Relaxed surfaces of Si2Ni6GaCu3 (P-3m1)

Miller indices refer to the conventional cell with roughly a = 5.0 Å, c = 12.3 Å. A slab's termination, or an adsorbate's site, needn't be the most stable one. Unless it was free, the lattice is the bulk crystal's, which may come from another functional.

A (0001) slab (6 Cu, 2 Ga, 12 Ni and 4 Si atoms), relaxed in r2SCAN:
24
Lattice="4.9818 0 0 -2.4909 4.3144 0 0 0 24.2424" pbc="T T F"
Ga 0 2.876 6.977
Cu 1.234 0.712 7.109
Cu 3.748 0.712 7.109
Cu 2.491 2.889 7.109
Ni 2.491 0.003 9.136
Ni 1.248 2.155 9.136
Ni 3.733 2.155 9.136
Si 0 0 9.238
Ni 0 1.444 11.134
Si 2.491 1.438 11.115
Ni -1.241 3.592 11.134
Ni 1.241 3.592 11.134
Ni 1.25 0.722 13.109
Ni 3.731 0.722 13.109
Si 0 2.876 13.127
Ni 2.491 2.871 13.109
Si 0 0 15.005
Ni -1.243 2.159 15.106
Ni 1.243 2.159 15.106
Ni 0 4.311 15.106
Cu 0 1.425 17.133
Cu -1.257 3.602 17.133
Cu 1.257 3.602 17.133
Ga 2.491 1.438 17.266

A (0001) slab with C added as an adsorbate (1 C, 18 Cu, 6 Ga, 36 Ni and 12 Si atoms), relaxed in r2SCAN with the first 36 atoms held:
73
Lattice="0 8.6287 0 -7.4727 4.3144 0 0 0 24.2424" pbc="T T F"
Ga -4.982 2.876 5.727
Ga 0 2.876 5.727
Ga -2.491 7.191 5.727
Cu -1.234 0.712 5.859
Cu -2.491 2.889 5.859
Cu -6.239 5.027 5.859
Cu -3.725 5.027 5.859
Cu -1.257 5.027 5.859
Cu -4.982 7.204 5.859
Cu 0 7.204 5.859
Cu -6.216 9.341 5.859
Cu -3.748 9.341 5.859
Ni -3.733 2.155 7.886
Ni -1.248 2.155 7.886
Ni -4.982 4.318 7.886
Ni 0 4.318 7.886
Ni -6.224 6.47 7.886
Ni -3.739 6.47 7.886
Ni -1.243 6.47 7.886
Ni -2.491 8.632 7.886
Ni -6.23 10.784 7.886
Si 0 0 7.988
Si -2.491 4.314 7.988
Si -4.982 8.629 7.988
Si -2.491 1.438 9.865
Ni 0 1.444 9.884
Ni -6.222 3.592 9.884
Ni -3.741 3.592 9.884
Ni -1.241 3.592 9.884
Si -4.982 5.752 9.865
Ni -2.491 5.758 9.884
Si 0 5.752 9.865
Ni -6.232 7.907 9.884
Ni -3.731 7.907 9.884
Ni -1.25 7.907 9.884
Ni -4.982 10.073 9.884
Ni -1.248 0.721 11.834
Ni -6.218 5.035 11.847
Ni -7.47 11.497 11.847
Si -4.977 2.873 11.878
Ni -2.486 2.865 11.855
Si -0.008 2.866 11.883
Ni -3.739 5.031 11.872
Ni -1.242 5.031 11.858
Ni -4.978 7.188 11.858
Si -2.486 7.203 11.883
Ni -3.724 9.349 11.855
Ni -6.227 9.351 11.872
Si -0.019 0.011 13.722
Ni -1.236 2.137 13.845
Ni -3.748 2.164 13.833
Si -2.491 4.286 13.775
Ni -6.223 6.473 13.846
Ni -1.245 6.467 13.846
Si -4.958 8.643 13.775
Ni -2.469 8.631 13.845
Ni -5.004 4.319 13.858
Ni -0.008 4.296 13.854
Ni -3.724 6.487 13.854
Ni -6.243 10.803 13.858
Cu -6.268 3.619 15.883
Cu -3.77 3.614 15.891
Cu -1.307 3.562 15.881
Cu -2.496 5.722 15.868
Cu -7.44 5.817 15.896
Cu -1.285 7.849 15.896
Cu -6.203 7.93 15.868
Cu -3.738 7.979 15.881
Cu -5.014 10.087 15.891
Ga -0.012 5.711 15.958
Ga -4.952 5.784 15.958
Ga -2.737 1.58 16.692
C -1.095 0.632 17.055

A (0001) slab with C added as an adsorbate (1 C, 18 Cu, 6 Ga, 36 Ni and 12 Si atoms), relaxed in r2SCAN with the first 36 atoms held:
73
Lattice="0 8.6287 0 -7.4727 4.3144 0 0 0 24.2424" pbc="T T F"
Ga -4.982 2.876 5.727
Ga 0 2.876 5.727
Ga -2.491 7.191 5.727
Cu -1.234 0.712 5.859
Cu -2.491 2.889 5.859
Cu -6.239 5.027 5.859
Cu -3.725 5.027 5.859
Cu -1.257 5.027 5.859
Cu -4.982 7.204 5.859
Cu 0 7.204 5.859
Cu -6.216 9.341 5.859
Cu -3.748 9.341 5.859
Ni -3.733 2.155 7.886
Ni -1.248 2.155 7.886
Ni -4.982 4.318 7.886
Ni 0 4.318 7.886
Ni -6.224 6.47 7.886
Ni -3.739 6.47 7.886
Ni -1.243 6.47 7.886
Ni -2.491 8.632 7.886
Ni -6.23 10.784 7.886
Si 0 0 7.988
Si -2.491 4.314 7.988
Si -4.982 8.629 7.988
Si -2.491 1.438 9.865
Ni 0 1.444 9.884
Ni -6.222 3.592 9.884
Ni -3.741 3.592 9.884
Ni -1.241 3.592 9.884
Si -4.982 5.752 9.865
Ni -2.491 5.758 9.884
Si 0 5.752 9.865
Ni -6.232 7.907 9.884
Ni -3.731 7.907 9.884
Ni -1.25 7.907 9.884
Ni -4.982 10.073 9.884
Ni -1.228 0.754 11.841
Ni -6.204 5.01 11.832
Ni -4.992 7.185 11.838
Ni -3.722 9.341 11.841
Si -4.982 2.882 11.877
Ni -2.52 2.88 11.87
Ni -1.233 5.004 11.899
Ni -3.729 5.063 11.862
Si -7.462 7.193 11.866
Si -2.506 7.183 11.9
Ni -0.049 7.179 11.871
Ni -6.227 9.362 11.851
Si -4.974 8.612 13.73
Ni -1.249 2.222 13.835
Si -7.445 4.316 13.752
Ni -4.972 4.296 13.827
Si -2.541 4.341 13.816
Ni -6.254 6.434 13.797
Ni -2.402 8.646 13.804
Ni -6.25 10.792 13.83
Ni -1.302 6.396 13.92
Ni -3.778 6.516 13.867
Ni -7.379 8.608 13.9
Ni -3.755 10.745 13.852
Cu -7.461 5.724 15.833
Cu -3.598 8.128 15.797
Cu -5.027 10.061 15.849
Cu -3.767 3.595 15.881
Cu -1.258 3.665 15.871
Cu -6.034 7.723 15.944
Cu -1.227 7.903 15.868
Cu -6.286 12.127 15.853
Ga -2.436 1.554 15.97
Ga -0.04 5.695 15.981
Cu -2.78 5.841 16.09
C -4.433 6.911 16.821
Ga -5.283 5.233 16.943

A (0001) slab with C added as an adsorbate (1 C, 18 Cu, 6 Ga, 36 Ni and 12 Si atoms), relaxed in r2SCAN with the first 36 atoms held:
73
Lattice="0 8.6287 0 -7.4727 4.3144 0 0 0 24.2424" pbc="T T F"
Ga -4.982 2.876 5.727
Ga 0 2.876 5.727
Ga -2.491 7.191 5.727
Cu -1.234 0.712 5.859
Cu -2.491 2.889 5.859
Cu -6.239 5.027 5.859
Cu -3.725 5.027 5.859
Cu -1.257 5.027 5.859
Cu -4.982 7.204 5.859
Cu 0 7.204 5.859
Cu -6.216 9.341 5.859
Cu -3.748 9.341 5.859
Ni -3.733 2.155 7.886
Ni -1.248 2.155 7.886
Ni -4.982 4.318 7.886
Ni 0 4.318 7.886
Ni -6.224 6.47 7.886
Ni -3.739 6.47 7.886
Ni -1.243 6.47 7.886
Ni -2.491 8.632 7.886
Ni -6.23 10.784 7.886
Si 0 0 7.988
Si -2.491 4.314 7.988
Si -4.982 8.629 7.988
Si -2.491 1.438 9.865
Ni 0 1.444 9.884
Ni -6.222 3.592 9.884
Ni -3.741 3.592 9.884
Ni -1.241 3.592 9.884
Si -4.982 5.752 9.865
Ni -2.491 5.758 9.884
Si 0 5.752 9.865
Ni -6.232 7.907 9.884
Ni -3.731 7.907 9.884
Ni -1.25 7.907 9.884
Ni -4.982 10.073 9.884
Ni -1.242 0.722 11.846
Ni -1.249 5.037 11.846
Ni -4.982 7.186 11.843
Ni -6.23 9.359 11.849
Ni -3.734 9.359 11.849
Si -4.982 2.891 11.917
Ni -2.489 2.87 11.857
Ni -6.211 5.026 11.873
Ni -3.752 5.026 11.873
Si -7.463 7.186 11.868
Si -2.501 7.186 11.868
Ni -0.002 7.184 11.857
Si -4.982 8.652 13.739
Ni -1.223 2.148 13.833
Si -7.451 4.308 13.763
Si -2.512 4.308 13.763
Ni -0.02 4.317 13.817
Ni -6.214 6.501 13.846
Ni -3.75 6.501 13.846
Ni -1.268 6.462 13.833
Ni -2.471 8.631 13.817
Ni -3.72 2.164 13.862
Ni -4.982 4.335 13.934
Ni -6.244 10.793 13.862
Cu -1.254 3.576 15.848
Cu -7.444 5.724 15.847
Cu -2.519 5.724 15.847
Cu -1.237 7.89 15.848
Cu -6.24 7.978 15.839
Cu -3.723 7.978 15.839
Cu -4.982 10.061 15.883
Ga -2.437 1.409 15.994
Cu -3.706 3.533 15.989
Ga -0.054 5.723 15.994
Cu -6.258 12.161 15.989
Ga -4.982 6.009 16.228
C -4.982 4.292 17.097

A (0001) slab (18 Cu, 6 Ga, 36 Ni and 12 Si atoms), relaxed in r2SCAN with the first 36 atoms held:
72
Lattice="0 8.6287 0 -7.4727 4.3144 0 0 0 24.2424" pbc="T T F"
Ga -4.982 2.876 5.727
Ga 0 2.876 5.727
Ga -2.491 7.191 5.727
Cu -1.234 0.712 5.859
Cu -2.491 2.889 5.859
Cu -6.239 5.027 5.859
Cu -3.725 5.027 5.859
Cu -1.257 5.027 5.859
Cu -4.982 7.204 5.859
Cu 0 7.204 5.859
Cu -6.216 9.341 5.859
Cu -3.748 9.341 5.859
Ni -3.733 2.155 7.886
Ni -1.248 2.155 7.886
Ni -4.982 4.318 7.886
Ni 0 4.318 7.886
Ni -6.224 6.47 7.886
Ni -3.739 6.47 7.886
Ni -1.243 6.47 7.886
Ni -2.491 8.632 7.886
Ni -6.23 10.784 7.886
Si 0 0 7.988
Si -2.491 4.314 7.988
Si -4.982 8.629 7.988
Si -2.491 1.438 9.865
Ni 0 1.444 9.884
Ni -6.222 3.592 9.884
Ni -3.741 3.592 9.884
Ni -1.241 3.592 9.884
Si -4.982 5.752 9.865
Ni -2.491 5.758 9.884
Si 0 5.752 9.865
Ni -6.232 7.907 9.884
Ni -3.731 7.907 9.884
Ni -1.25 7.907 9.884
Ni -4.982 10.073 9.884
Ni -1.252 0.723 11.858
Si -4.983 2.877 11.875
Ni -2.493 2.871 11.858
Si -0.002 2.877 11.875
Ni -6.224 5.037 11.858
Ni -3.743 5.038 11.858
Ni -1.242 5.038 11.858
Ni -4.984 7.186 11.858
Si -2.493 7.192 11.875
Ni -0.002 7.186 11.858
Ni -6.234 9.351 11.858
Ni -3.733 9.352 11.858
Si -0.001 0.001 13.75
Si -2.493 4.318 13.75
Si -4.986 8.629 13.75
Ni -3.741 2.16 13.856
Ni -1.246 2.16 13.856
Ni -4.984 4.312 13.854
Ni -0.004 4.313 13.854
Ni -6.234 6.474 13.853
Ni -3.737 6.476 13.854
Ni -1.251 6.476 13.853
Ni -2.494 8.628 13.856
Ni -6.227 10.789 13.854
Cu -0.004 1.426 15.879
Cu -6.242 3.604 15.88
Cu -3.727 3.604 15.879
Cu -1.261 3.604 15.88
Cu -2.494 5.741 15.878
Cu -6.218 7.918 15.878
Cu -3.751 7.919 15.88
Cu -1.237 7.919 15.879
Cu -4.984 10.054 15.879
Ga -2.495 1.441 16.016
Ga -4.986 5.754 16.012
Ga -0.004 5.755 16.012

A (0001) slab with CH3 added as an adsorbate (1 C, 18 Cu, 6 Ga, 3 H, 36 Ni and 12 Si atoms), relaxed in r2SCAN with the first 36 atoms held:
76
Lattice="0 8.6287 0 -7.4727 4.3144 0 0 0 24.2424" pbc="T T F"
Ga -4.982 2.876 5.727
Ga 0 2.876 5.727
Ga -2.491 7.191 5.727
Cu -1.234 0.712 5.859
Cu -2.491 2.889 5.859
Cu -6.239 5.027 5.859
Cu -3.725 5.027 5.859
Cu -1.257 5.027 5.859
Cu -4.982 7.204 5.859
Cu 0 7.204 5.859
Cu -6.216 9.341 5.859
Cu -3.748 9.341 5.859
Ni -3.733 2.155 7.886
Ni -1.248 2.155 7.886
Ni -4.982 4.318 7.886
Ni 0 4.318 7.886
Ni -6.224 6.47 7.886
Ni -3.739 6.47 7.886
Ni -1.243 6.47 7.886
Ni -2.491 8.632 7.886
Ni -6.23 10.784 7.886
Si 0 0 7.988
Si -2.491 4.314 7.988
Si -4.982 8.629 7.988
Si -2.491 1.438 9.865
Ni 0 1.444 9.884
Ni -6.222 3.592 9.884
Ni -3.741 3.592 9.884
Ni -1.241 3.592 9.884
Si -4.982 5.752 9.865
Ni -2.491 5.758 9.884
Si 0 5.752 9.865
Ni -6.232 7.907 9.884
Ni -3.731 7.907 9.884
Ni -1.25 7.907 9.884
Ni -4.982 10.073 9.884
Ni -1.251 0.722 11.851
Si -4.987 2.879 11.863
Ni -2.478 2.869 11.863
Si 0 2.87 11.863
Ni -6.222 5.036 11.851
Ni -3.749 5.026 11.863
Ni -1.246 5.048 11.863
Ni -4.995 7.183 11.863
Si -2.485 7.194 11.863
Ni 0 7.185 11.851
Ni -3.723 9.34 11.863
Ni -6.227 9.363 11.863
Si 0 0 13.723
Ni -3.753 2.166 13.83
Si -2.491 4.314 13.756
Ni 0 4.296 13.83
Ni -3.72 6.481 13.83
Si -4.982 8.629 13.756
Ni -1.233 2.142 13.863
Ni -5.001 4.311 13.863
Ni -6.24 6.456 13.863
Ni -1.239 6.49 13.863
Ni -2.472 8.626 13.863
Ni -6.234 10.804 13.863
Cu 0 1.419 15.925
Ga -2.547 1.47 15.922
Cu -6.243 3.605 15.925
Cu -3.735 3.624 15.876
Cu -1.271 3.582 15.876
Cu -2.467 5.737 15.876
Ga 0 5.688 15.922
Ga -4.926 5.785 15.922
Cu -6.202 7.897 15.876
Cu -3.738 7.938 15.876
Cu -1.229 7.919 15.925
Cu -5.006 10.051 15.876
C 0 0 17.61
H 0 1.012 18.038
H -6.596 3.808 18.038
H -0.877 8.123 18.038
